Relaxed point defects in In3Sc3S2Se4 (P-3m1)

Each is one defect in a periodic cell, named by the atoms that it adds and removes. Nearby atoms may have rearranged, and its site needn't be the most stable one. Unless it was free, the lattice is the bulk crystal's, which may come from another functional.

In in place of one Sc atom (In22S14Sc20Se28, charge -2), loosely relaxed in r2SCAN+rVV10:
84
Lattice="-7.6806 -6.6516 0 -9.6008 3.3258 0 -1.9202 3.3258 -22.6215" pbc="T T T"
In -7.735 -0.007 -22.583
In -9.574 -3.288 -22.543
In -11.518 -0.005 -22.544
In -5.887 3.346 -22.454
In -9.538 3.443 -22.46
In -15.304 -0.17 -22.431
S -11.726 -2.312 -20.53
S -17.083 0.948 -20.518
S -9.596 1.37 -20.501
S -13.409 1.099 -20.402
S -5.821 1.071 -20.406
S -11.531 4.499 -20.411
S -7.661 4.416 -20.273
Sc -3.872 2.219 -19.054
Sc -13.435 -1.113 -18.966
In -9.581 -1.095 -19.044
Sc -15.353 2.2 -19.033
Sc -11.518 2.258 -19.045
Sc -9.593 5.529 -18.963
Sc -7.681 2.221 -18.94
Se -13.453 3.344 -17.538
Se -9.615 -3.453 -17.395
Se -15.382 0.007 -17.417
Se -11.622 0.101 -17.392
Se -9.596 3.289 -17.395
Se -5.719 3.357 -17.401
Se -7.534 0.056 -17.332
In -7.722 -2.225 -15.251
In -13.446 1.227 -15.289
In -11.588 4.389 -15.268
In -11.462 -2.173 -15.218
In -9.612 1.048 -15.232
In -5.666 1.063 -15.234
In -15.364 -2.201 -15.057
Se -13.423 -1.09 -12.865
Se -7.667 2.205 -12.876
Se -17.29 -1.113 -12.849
Se -9.593 -1.118 -12.786
Se -5.772 -1.105 -12.819
Se -11.511 2.195 -12.814
Se -3.807 2.233 -12.823
Sc -13.423 -3.318 -11.335
Sc -9.591 -3.33 -11.277
Sc -15.359 0.002 -11.319
Sc -11.509 0.003 -11.284
Sc -7.671 0.001 -11.294
Sc -3.829 0.002 -11.311
Sc -9.592 3.322 -11.323
Se -15.344 -2.219 -9.782
Se -13.449 1.108 -9.751
Se -5.749 1.126 -9.768
Se -11.52 -2.224 -9.732
Se -7.663 -2.214 -9.723
Se -9.586 1.126 -9.737
Se -1.902 1.097 -9.737
In -7.66 -4.451 -7.483
In -13.439 -1.106 -7.463
In -9.609 -1.091 -7.457
In -5.748 -1.084 -7.474
In -11.532 2.207 -7.457
In -7.661 2.227 -7.482
In -3.843 2.197 -7.461
Se -13.433 -3.322 -5.206
Se -9.611 -3.325 -5.233
Se -5.759 -3.318 -5.218
Se -11.535 0.001 -5.178
Se -7.691 0.014 -5.214
Se -3.847 -0.014 -5.192
Se -9.608 3.317 -5.223
Sc -7.69 -2.212 -3.65
Sc -9.608 -5.545 -3.642
Sc -15.369 -2.216 -3.644
Sc -11.522 -2.225 -3.619
Sc -3.858 -2.221 -3.605
Sc -9.605 1.12 -3.621
Sc -5.766 1.109 -3.623
S -11.492 -4.44 -2.305
S -7.686 -4.424 -2.312
S -9.601 -1.1 -2.255
S -5.8 -1.127 -2.291
S -7.69 2.25 -2.309
S -13.449 -1.112 -2.236
S -1.926 -1.103 -2.242
In -11.526 -0.005 -0.111
